Relaxed crystal structures

Pd2SeS (I4/mmm), relaxed in r2SCAN+rVV10:
{"group": "I4/mmm", "cell": {"a": 3.809, "c": 20.381}, "sites": [["Pd", "4c", 0, 0.5, 0], ["Pd", "4e", 0, 0, 0.1848], ["Se", "4e", 0, 0, 0.3068], ["S", "4e", 0, 0, 0.0721]]}

Pd2SeS (Pmc21), relaxed in r2SCAN+rVV10:
{"group": "Pmc2_1", "cell": {"a": 6.884, "b": 11.353, "c": 11.354}, "sites": [["Pd", "4c", 0.2494, 0.6451, 0.394], ["Pd", "4c", 0.2578, 0.8638, 0.6139], ["Pd", "2a", 0, 0.8059, 0.1345], ["Pd", "2a", 0, 0.7042, 0.8733], ["Pd", "2b", 0.5, 0.6211, 0.0465], ["Pd", "2b", 0.5, 0.8832, 0.9694], ["Pd", "2b", 0.5, 0.8927, 0.2747], ["Pd", "2b", 0.5, 0.6091, 0.7249], ["Pd", "2a", 0, 0.4743, 0.1422], ["Pd", "2a", 0, 0.0249, 0.8657], ["S", "4c", 0.2786, 0.9306, 0.1192], ["S", "4c", 0.2536, 0.849, 0.4079], ["S", "4c", 0.2492, 0.6579, 0.5986], ["Se", "4c", 0.2213, 0.6425, 0.1793], ["Se", "4c", 0.2752, 0.5691, 0.8889], ["Se", "4c", 0.2282, 0.8628, 0.8294]]}

Pd2SeS (P42/mcm), relaxed in r2SCAN+rVV10:
{"group": "P4_2/mcm", "cell": {"a": 5.034, "c": 6.326}, "sites": [["Pd", "4i", 0.2409, 0.2409, 0], ["S", "2b", 0, 0, 0.25], ["Se", "2d", 0.5, 0.5, 0.25]]}

Pd2SeS (P42/m), relaxed in r2SCAN+rVV10:
{"group": "P4_2/m", "cell": {"a": 9.337, "c": 6.768}, "sites": [["Pd", "2e", 0, 0, 0.25], ["Pd", "2f", 0.5, 0.5, 0.25], ["Pd", "4j", 0.243, 0.2463, 0], ["Pd", "4j", 0.3575, 0.9067, 0], ["Pd", "4j", 0.8698, 0.3833, 0], ["S", "8k", 0.2434, 0.0593, 0.2286], ["Se", "8k", 0.7576, 0.5544, 0.2302]]}

Pd2SeS (Cccm), relaxed in r2SCAN+rVV10:
{"group": "Cccm", "cell": {"a": 16.009, "b": 16.154, "c": 6.86}, "sites": [["Pd", "8g", 0.1105, 0, 0.25], ["Pd", "8h", 0, 0.3852, 0.25], ["Pd", "8l", 0.1649, 0.2009, 0], ["Pd", "8l", 0.7861, 0.3407, 0], ["Pd", "8l", 0.9556, 0.1804, 0], ["Pd", "8l", 0.3068, 0.0454, 0], ["S", "8h", 0, 0.0945, 0.25], ["S", "16m", 0.2133, 0.1031, 0.2263], ["Se", "8g", 0.4013, 0, 0.25], ["Se", "16m", 0.1098, 0.2806, 0.2762]]}

Pd2SeS (P42/mcm), no spin, relaxed in r2SCAN+rVV10:
{"group": "P4_2/mcm", "cell": {"a": 5.032, "c": 6.33}, "sites": [["Pd", "4i", 0.2591, 0.2591, 0], ["Se", "2b", 0, 0, 0.25], ["S", "2d", 0.5, 0.5, 0.25]]}

Pd2SeS (P2/m), relaxed in r2SCAN+rVV10:
{"group": "P2/m", "cell": {"a": 11.351, "b": 6.884, "c": 11.357, "beta": 89.47}, "sites": [["Pd", "4o", 0.8931, 0.2557, 0.389], ["Pd", "4o", 0.3879, 0.2524, 0.1087], ["Pd", "2m", 0.0561, 0, 0.1295], ["Pd", "2n", 0.132, 0.5, 0.9653], ["Pd", "2m", 0.4552, 0, 0.6318], ["Pd", "2n", 0.37, 0.5, 0.4574], ["Pd", "2n", 0.143, 0.5, 0.2707], ["Pd", "2m", 0.7263, 0, 0.1371], ["Pd", "2n", 0.3598, 0.5, 0.7786], ["Pd", "2m", 0.7776, 0, 0.6395], ["S", "4o", 0.1817, 0.2783, 0.1142], ["S", "4o", 0.0966, 0.2546, 0.4043], ["S", "4o", 0.4056, 0.2486, 0.9049], ["Se", "4o", 0.8928, 0.2245, 0.1726], ["Se", "4o", 0.3208, 0.2754, 0.6156], ["Se", "4o", 0.6138, 0.2249, 0.6776]]}

Pd2SeS (Ama2), relaxed in r2SCAN+rVV10:
{"group": "Ama2", "cell": {"a": 6.884, "b": 16.125, "c": 15.989}, "sites": [["Pd", "4a", 0, 0, 0.109], ["Pd", "4a", 0, 0, 0.8884], ["Pd", "8c", -0.0049, 0.3911, -0.007], ["Pd", "4b", 0.25, 0.8, 0.1593], ["Pd", "4b", 0.25, 0.2079, 0.8307], ["Pd", "4b", 0.25, 0.3369, 0.2018], ["Pd", "4b", 0.25, 0.6576, 0.7821], ["Pd", "4b", 0.25, 0.181, 0.0373], ["Pd", "4b", 0.25, 0.8184, 0.952], ["Pd", "4b", 0.25, 0.9565, 0.3086], ["Pd", "4b", 0.25, 0.0409, 0.6758], ["S", "8c", 0.972, 0.1022, 0.2121], ["S", "8c", -0.0019, 0.0948, -0.0023], ["S", "4a", 0, 0, 0.3963], ["S", "4a", 0, 0, 0.5885], ["Se", "8c", 0.9745, 0.8961, 0.7777], ["Se", "8c", 0.0216, 0.281, 0.0995], ["Se", "8c", 0.0291, 0.7164, 0.8866]]}

Pd2SeS (Pmc21), no spin, relaxed in r2SCAN+rVV10:
{"group": "Pmc2_1", "cell": {"a": 6.835, "b": 11.395, "c": 11.387}, "sites": [["Pd", "4c", 0.2512, 0.6297, 0.394], ["Pd", "4c", 0.2408, 0.8615, 0.6257], ["Pd", "2a", 0, 0.7848, 0.1397], ["Pd", "2a", 0, 0.705, 0.8798], ["Pd", "2b", 0.5, 0.6184, 0.0569], ["Pd", "2b", 0.5, 0.8775, 0.9541], ["Pd", "2b", 0.5, 0.8918, 0.2757], ["Pd", "2b", 0.5, 0.6076, 0.752], ["Pd", "2a", 0, 0.4893, 0.1548], ["Pd", "2a", 0, 0.011, 0.8647], ["Se", "4c", 0.2711, 0.924, 0.1143], ["Se", "4c", 0.2461, 0.8444, 0.4126], ["Se", "4c", 0.2512, 0.6491, 0.6081], ["S", "4c", 0.2293, 0.6381, 0.1882], ["S", "4c", 0.2747, 0.5762, 0.9043], ["S", "4c", 0.2217, 0.8565, 0.8305]]}

Pd2SeS (P21/c), relaxed in r2SCAN+rVV10:
{"group": "P2_1/c", "cell": {"a": 6.884, "b": 11.347, "c": 11.356, "beta": 89.67}, "sites": [["Pd", "4e", 0.2568, 0.8949, 0.3921], ["Pd", "4e", 0.7479, 0.8862, 0.3881], ["Pd", "4e", 0.0121, 0.0508, 0.1311], ["Pd", "4e", 0.4905, 0.1309, 0.9615], ["Pd", "4e", 0.4949, 0.1415, 0.2746], ["Pd", "4e", 0.0084, 0.7244, 0.1384], ["S", "4e", 0.2793, 0.1803, 0.1168], ["S", "4e", 0.2467, 0.0996, 0.4066], ["S", "4e", 0.7435, 0.0916, 0.4028], ["Se", "4e", 0.7257, 0.1806, 0.113], ["Se", "4e", 0.235, 0.8897, 0.1768], ["Se", "4e", 0.7855, 0.8896, 0.1734]]}

Pd2SeS (C2/c), relaxed in r2SCAN+rVV10:
{"group": "C2/c", "cell": {"a": 16.12, "b": 15.991, "c": 6.882, "beta": 89.79}, "sites": [["Pd", "4e", 0, 0.1046, 0.25], ["Pd", "4e", 0, 0.884, 0.25], ["Pd", "8f", 0.0423, 0.3164, 0.5012], ["Pd", "8f", 0.109, 0.4983, 0.2433], ["Pd", "8f", 0.16, 0.2903, 0.9862], ["Pd", "8f", 0.1813, 0.0427, 0.0083], ["Pd", "8f", 0.2039, 0.1645, 0.5091], ["Se", "8f", 0.1037, 0.2151, 0.2723], ["Se", "8f", 0.2175, 0.3952, 0.7639], ["Se", "8f", 0.2179, 0.3919, 0.2132], ["S", "4e", 0, 0.4025, 0.25], ["S", "4e", 0, 0.5946, 0.25], ["S", "8f", 0.0948, 0.0052, 0.7545], ["S", "8f", 0.1025, 0.2192, 0.7191]]}
